Relaxed crystal structures

In7Ga16ReN24 (Pm), relaxed in HSE06:
{"group": "Pm", "cell": {"a": 7.807, "b": 9.9, "c": 7.797, "beta": 94.14}, "sites": [["Re", "1a", 0.6022, 0, 0.4292], ["In", "1a", 0.0838, 0, 0.9096], ["In", "1a", 0.1695, 0, 0.3386], ["In", "1a", 0.6589, 0, 0.8366], ["In", "1b", 0.3375, 0.5, 0.6627], ["In", "1b", 0.8377, 0.5, 0.162], ["In", "1b", 0.4129, 0.5, 0.0865], ["In", "1b", 0.9139, 0.5, 0.5892], ["Ga", "2c", 0.4206, 0.1677, 0.0868], ["Ga", "2c", 0.9161, 0.1711, 0.5792], ["Ga", "2c", 0.3299, 0.1712, 0.666], ["Ga", "2c", 0.8301, 0.1687, 0.1652], ["Ga", "2c", 0.6671, 0.3294, 0.8304], ["Ga", "2c", 0.1665, 0.3297, 0.3305], ["Ga", "2c", 0.5787, 0.3295, 0.4159], ["Ga", "2c", 0.0818, 0.3282, 0.9179], ["N", "1a", 0.4132, 0, 0.2217], ["N", "1a", 0.8866, 0, 0.6968], ["N", "1a", 0.9549, 0, 0.1434], ["N", "1a", 0.4548, 0, 0.6307], ["N", "1b", 0.6431, 0.5, 0.951], ["N", "1b", 0.1427, 0.5, 0.4515], ["N", "1b", 0.2008, 0.5, 0.893], ["N", "1b", 0.7024, 0.5, 0.3935], ["N", "2c", 0.2411, 0.1768, 0.894], ["N", "2c", 0.7331, 0.1725, 0.3919], ["N", "2c", 0.141, 0.18, 0.4884], ["N", "2c", 0.6419, 0.1796, 0.9875], ["N", "2c", 0.4883, 0.3201, 0.6416], ["N", "2c", 0.9872, 0.3193, 0.1426], ["N", "2c", 0.3912, 0.3209, 0.2378], ["N", "2c", 0.8925, 0.3196, 0.7387]]}

TlIn7Ga16N24 (Pm), relaxed in HSE06:
{"group": "Pm", "cell": {"a": 7.825, "b": 9.925, "c": 7.825, "beta": 94}, "sites": [["Tl", "1a", 0.5864, 0, 0.4118], ["In", "1a", 0.0889, 0, 0.9136], ["In", "1a", 0.1603, 0, 0.3374], ["In", "1a", 0.664, 0, 0.839], ["In", "1b", 0.3374, 0.5, 0.6626], ["In", "1b", 0.8372, 0.5, 0.1628], ["In", "1b", 0.4127, 0.5, 0.0874], ["In", "1b", 0.9123, 0.5, 0.587], ["Ga", "2c", 0.4158, 0.1714, 0.0789], ["Ga", "2c", 0.9181, 0.1707, 0.5818], ["Ga", "2c", 0.3297, 0.1712, 0.6674], ["Ga", "2c", 0.8309, 0.1712, 0.1659], ["Ga", "2c", 0.6667, 0.3298, 0.8304], ["Ga", "2c", 0.1669, 0.3297, 0.3303], ["Ga", "2c", 0.5801, 0.3304, 0.4169], ["Ga", "2c", 0.0801, 0.3304, 0.9168], ["N", "1a", 0.3852, 0, 0.1944], ["N", "1a", 0.894, 0, 0.7024], ["N", "1a", 0.9502, 0, 0.1425], ["N", "1a", 0.4486, 0, 0.6507], ["N", "1b", 0.643, 0.5, 0.9517], ["N", "1b", 0.1431, 0.5, 0.4517], ["N", "1b", 0.2022, 0.5, 0.8929], ["N", "1b", 0.7015, 0.5, 0.393], ["N", "2c", 0.2369, 0.1809, 0.8915], ["N", "2c", 0.7425, 0.1845, 0.3917], ["N", "2c", 0.1426, 0.1798, 0.488], ["N", "2c", 0.6418, 0.1802, 0.9884], ["N", "2c", 0.4882, 0.3203, 0.6419], ["N", "2c", 0.9886, 0.3209, 0.1417], ["N", "2c", 0.3921, 0.3203, 0.2381], ["N", "2c", 0.8919, 0.3208, 0.7385]]}

In7Ga16SbN24 (Pm), relaxed in HSE06:
{"group": "Pm", "cell": {"a": 7.833, "b": 9.937, "c": 7.848, "beta": 94.49}, "sites": [["Sb", "1a", 0.5906, 0, 0.4204], ["In", "1a", 0.0901, 0, 0.912], ["In", "1a", 0.1637, 0, 0.3393], ["In", "1a", 0.6609, 0, 0.8387], ["In", "1b", 0.3383, 0.5, 0.6632], ["In", "1b", 0.8354, 0.5, 0.1649], ["In", "1b", 0.4125, 0.5, 0.0874], ["In", "1b", 0.9131, 0.5, 0.5871], ["Ga", "2c", 0.4182, 0.1726, 0.0796], ["Ga", "2c", 0.9181, 0.1715, 0.5806], ["Ga", "2c", 0.326, 0.1723, 0.6727], ["Ga", "2c", 0.8342, 0.1721, 0.1632], ["Ga", "2c", 0.6669, 0.3299, 0.8302], ["Ga", "2c", 0.1668, 0.3302, 0.3307], ["Ga", "2c", 0.5797, 0.3308, 0.4173], ["Ga", "2c", 0.0792, 0.3319, 0.9182], ["N", "1a", 0.3987, 0, 0.2032], ["N", "1a", 0.8922, 0, 0.7012], ["N", "1a", 0.9541, 0, 0.1424], ["N", "1a", 0.4339, 0, 0.6688], ["N", "1b", 0.642, 0.5, 0.9515], ["N", "1b", 0.1431, 0.5, 0.4524], ["N", "1b", 0.2024, 0.5, 0.8916], ["N", "1b", 0.7003, 0.5, 0.3942], ["N", "2c", 0.2349, 0.1831, 0.8966], ["N", "2c", 0.7438, 0.1857, 0.3863], ["N", "2c", 0.142, 0.1801, 0.4881], ["N", "2c", 0.6428, 0.1807, 0.9882], ["N", "2c", 0.4876, 0.3194, 0.6417], ["N", "2c", 0.9889, 0.3229, 0.1414], ["N", "2c", 0.3916, 0.3205, 0.2386], ["N", "2c", 0.8912, 0.3207, 0.7379]]}

In8Ga16PN23 (Pm), relaxed in HSE06:
{"group": "Pm", "cell": {"a": 7.871, "b": 10.029, "c": 7.848, "beta": 94.06}, "sites": [["P", "1a", 0.4575, 0, 0.6445], ["In", "1a", 0.6012, 0, 0.3828], ["In", "1a", 0.1039, 0, 0.9151], ["In", "1a", 0.1693, 0, 0.3421], ["In", "1a", 0.6943, 0, 0.8611], ["In", "1b", 0.3357, 0.5, 0.6625], ["In", "1b", 0.8339, 0.5, 0.1636], ["In", "1b", 0.4123, 0.5, 0.0872], ["In", "1b", 0.9116, 0.5, 0.5861], ["Ga", "2c", 0.4195, 0.1738, 0.0768], ["Ga", "2c", 0.9158, 0.1704, 0.5817], ["Ga", "2c", 0.316, 0.1921, 0.6676], ["Ga", "2c", 0.8388, 0.175, 0.1692], ["Ga", "2c", 0.6668, 0.3306, 0.8311], ["Ga", "2c", 0.1668, 0.3325, 0.3277], ["Ga", "2c", 0.5806, 0.33, 0.4168], ["Ga", "2c", 0.0766, 0.3333, 0.918], ["N", "1a", 0.3907, 0, 0.1877], ["N", "1a", 0.9097, 0, 0.705], ["N", "1a", 0.9551, 0, 0.1426], ["N", "1b", 0.6423, 0.5, 0.9522], ["N", "1b", 0.1428, 0.5, 0.4516], ["N", "1b", 0.2008, 0.5, 0.8929], ["N", "1b", 0.7007, 0.5, 0.3933], ["N", "2c", 0.2352, 0.1879, 0.8954], ["N", "2c", 0.7422, 0.183, 0.3901], ["N", "2c", 0.1363, 0.1848, 0.4832], ["N", "2c", 0.6485, 0.1839, 0.9939], ["N", "2c", 0.4885, 0.327, 0.6422], ["N", "2c", 0.9887, 0.325, 0.1419], ["N", "2c", 0.3928, 0.3208, 0.238], ["N", "2c", 0.8905, 0.3213, 0.7373]]}

LaIn7Ga16N24 (Pm), relaxed in HSE06:
{"group": "Pm", "cell": {"a": 7.845, "b": 9.98, "c": 7.844, "beta": 94.26}, "sites": [["La", "1a", 0.5938, 0, 0.4174], ["In", "1a", 0.0869, 0, 0.9129], ["In", "1a", 0.1555, 0, 0.3348], ["In", "1a", 0.6627, 0, 0.8471], ["In", "1b", 0.339, 0.5, 0.6623], ["In", "1b", 0.8375, 0.5, 0.1642], ["In", "1b", 0.4137, 0.5, 0.0882], ["In", "1b", 0.9119, 0.5, 0.5862], ["Ga", "2c", 0.4109, 0.1717, 0.0765], ["Ga", "2c", 0.9215, 0.1755, 0.5815], ["Ga", "2c", 0.3279, 0.171, 0.6712], ["Ga", "2c", 0.833, 0.1766, 0.1652], ["Ga", "2c", 0.6665, 0.3301, 0.8306], ["Ga", "2c", 0.1679, 0.3302, 0.3309], ["Ga", "2c", 0.5823, 0.3329, 0.4165], ["Ga", "2c", 0.0801, 0.3331, 0.9165], ["N", "1a", 0.3759, 0, 0.1871], ["N", "1a", 0.8867, 0, 0.6956], ["N", "1a", 0.9432, 0, 0.1411], ["N", "1a", 0.4427, 0, 0.6649], ["N", "1b", 0.6429, 0.5, 0.952], ["N", "1b", 0.1433, 0.5, 0.4523], ["N", "1b", 0.2048, 0.5, 0.8919], ["N", "1b", 0.7008, 0.5, 0.3927], ["N", "2c", 0.2311, 0.1827, 0.891], ["N", "2c", 0.7522, 0.1963, 0.3903], ["N", "2c", 0.1447, 0.1796, 0.4874], ["N", "2c", 0.6401, 0.1819, 0.9903], ["N", "2c", 0.4882, 0.3192, 0.6413], ["N", "2c", 0.9912, 0.3235, 0.1403], ["N", "2c", 0.3923, 0.3199, 0.2384], ["N", "2c", 0.8917, 0.3225, 0.7397]]}

BiIn7Ga16N24 (Pm), relaxed in HSE06:
{"group": "Pm", "cell": {"a": 7.843, "b": 9.959, "c": 7.843, "beta": 94.1}, "sites": [["Bi", "1a", 0.587, 0, 0.4139], ["In", "1a", 0.0893, 0, 0.9144], ["In", "1a", 0.1553, 0, 0.3363], ["In", "1a", 0.6643, 0, 0.8444], ["In", "1b", 0.3373, 0.5, 0.663], ["In", "1b", 0.8365, 0.5, 0.1643], ["In", "1b", 0.4125, 0.5, 0.0883], ["In", "1b", 0.9112, 0.5, 0.5865], ["Ga", "2c", 0.4126, 0.1726, 0.0768], ["Ga", "2c", 0.9201, 0.1732, 0.5831], ["Ga", "2c", 0.328, 0.1718, 0.6701], ["Ga", "2c", 0.8317, 0.1743, 0.1654], ["Ga", "2c", 0.6661, 0.3302, 0.8309], ["Ga", "2c", 0.1667, 0.33, 0.331], ["Ga", "2c", 0.5803, 0.3321, 0.4173], ["Ga", "2c", 0.0792, 0.3323, 0.9172], ["N", "1a", 0.3761, 0, 0.1872], ["N", "1a", 0.8917, 0, 0.7007], ["N", "1a", 0.9455, 0, 0.1415], ["N", "1a", 0.4441, 0, 0.6631], ["N", "1b", 0.6423, 0.5, 0.9526], ["N", "1b", 0.1427, 0.5, 0.4526], ["N", "1b", 0.2032, 0.5, 0.893], ["N", "1b", 0.7, 0.5, 0.3933], ["N", "2c", 0.2331, 0.1829, 0.8914], ["N", "2c", 0.7495, 0.193, 0.3917], ["N", "2c", 0.1436, 0.1794, 0.4881], ["N", "2c", 0.6405, 0.1814, 0.9899], ["N", "2c", 0.4877, 0.32, 0.6422], ["N", "2c", 0.9896, 0.3225, 0.1414], ["N", "2c", 0.3916, 0.3201, 0.2387], ["N", "2c", 0.8912, 0.3219, 0.7398]]}

In8Ga16AsN23 (Pm), relaxed in HSE06:
{"group": "Pm", "cell": {"a": 7.881, "b": 10.053, "c": 7.856, "beta": 94.08}, "sites": [["As", "1a", 0.4599, 0, 0.6458], ["In", "1a", 0.6036, 0, 0.3768], ["In", "1a", 0.1075, 0, 0.9152], ["In", "1a", 0.1704, 0, 0.3426], ["In", "1a", 0.7018, 0, 0.8672], ["In", "1b", 0.3356, 0.5, 0.6626], ["In", "1b", 0.8332, 0.5, 0.1637], ["In", "1b", 0.4123, 0.5, 0.0871], ["In", "1b", 0.9114, 0.5, 0.5858], ["Ga", "2c", 0.42, 0.1746, 0.0761], ["Ga", "2c", 0.9156, 0.1704, 0.582], ["Ga", "2c", 0.3133, 0.1959, 0.6676], ["Ga", "2c", 0.8403, 0.1762, 0.1699], ["Ga", "2c", 0.6668, 0.3308, 0.8312], ["Ga", "2c", 0.1669, 0.333, 0.3273], ["Ga", "2c", 0.5807, 0.33, 0.4168], ["Ga", "2c", 0.076, 0.334, 0.9181], ["N", "1a", 0.39, 0, 0.1849], ["N", "1a", 0.9129, 0, 0.7056], ["N", "1a", 0.9552, 0, 0.1418], ["N", "1b", 0.6422, 0.5, 0.9522], ["N", "1b", 0.1428, 0.5, 0.4518], ["N", "1b", 0.2007, 0.5, 0.8927], ["N", "1b", 0.7006, 0.5, 0.3934], ["N", "2c", 0.2348, 0.1894, 0.8959], ["N", "2c", 0.7429, 0.1835, 0.3898], ["N", "2c", 0.1352, 0.1856, 0.4823], ["N", "2c", 0.6497, 0.1849, 0.9951], ["N", "2c", 0.4885, 0.3281, 0.6421], ["N", "2c", 0.989, 0.326, 0.1419], ["N", "2c", 0.393, 0.321, 0.238], ["N", "2c", 0.8903, 0.3215, 0.7372]]}

In8Ga16AsN23 (Pm), relaxed in HSEsol:
{"group": "Pm", "cell": {"a": 7.821, "b": 9.977, "c": 7.796, "beta": 94.05}, "sites": [["As", "1a", 0.4601, 0, 0.6461], ["In", "1a", 0.6034, 0, 0.3765], ["In", "1a", 0.1082, 0, 0.9154], ["In", "1a", 0.1704, 0, 0.3428], ["In", "1a", 0.7022, 0, 0.8673], ["In", "1b", 0.3355, 0.5, 0.6625], ["In", "1b", 0.8331, 0.5, 0.1635], ["In", "1b", 0.4123, 0.5, 0.0871], ["In", "1b", 0.9114, 0.5, 0.5857], ["Ga", "2c", 0.4201, 0.1747, 0.0758], ["Ga", "2c", 0.9155, 0.1703, 0.582], ["Ga", "2c", 0.3133, 0.1959, 0.6674], ["Ga", "2c", 0.8405, 0.1762, 0.1699], ["Ga", "2c", 0.6667, 0.3307, 0.831], ["Ga", "2c", 0.1669, 0.333, 0.3271], ["Ga", "2c", 0.5807, 0.33, 0.4168], ["Ga", "2c", 0.0758, 0.3341, 0.9179], ["N", "1a", 0.3898, 0, 0.1844], ["N", "1a", 0.9136, 0, 0.7056], ["N", "1a", 0.9553, 0, 0.1419], ["N", "1b", 0.6422, 0.5, 0.9519], ["N", "1b", 0.1429, 0.5, 0.4516], ["N", "1b", 0.2007, 0.5, 0.8927], ["N", "1b", 0.7005, 0.5, 0.3933], ["N", "2c", 0.2349, 0.1896, 0.8959], ["N", "2c", 0.7429, 0.1836, 0.3898], ["N", "2c", 0.1351, 0.1857, 0.482], ["N", "2c", 0.6499, 0.185, 0.9952], ["N", "2c", 0.4886, 0.3281, 0.6421], ["N", "2c", 0.9891, 0.3261, 0.1419], ["N", "2c", 0.3931, 0.3209, 0.238], ["N", "2c", 0.8903, 0.3214, 0.7371]]}

InGa2N3 (Cmc21), relaxed in HSEsol:
{"group": "Cmc2_1", "cell": {"a": 9.837, "b": 5.673, "c": 5.289}, "sites": [["In", "4a", 0, 0.175, 0], ["Ga", "8b", 0.1704, 0.3363, 0.497], ["N", "4a", 0, 0.1914, 0.5944], ["N", "8b", 0.1798, 0.3463, 0.13]]}
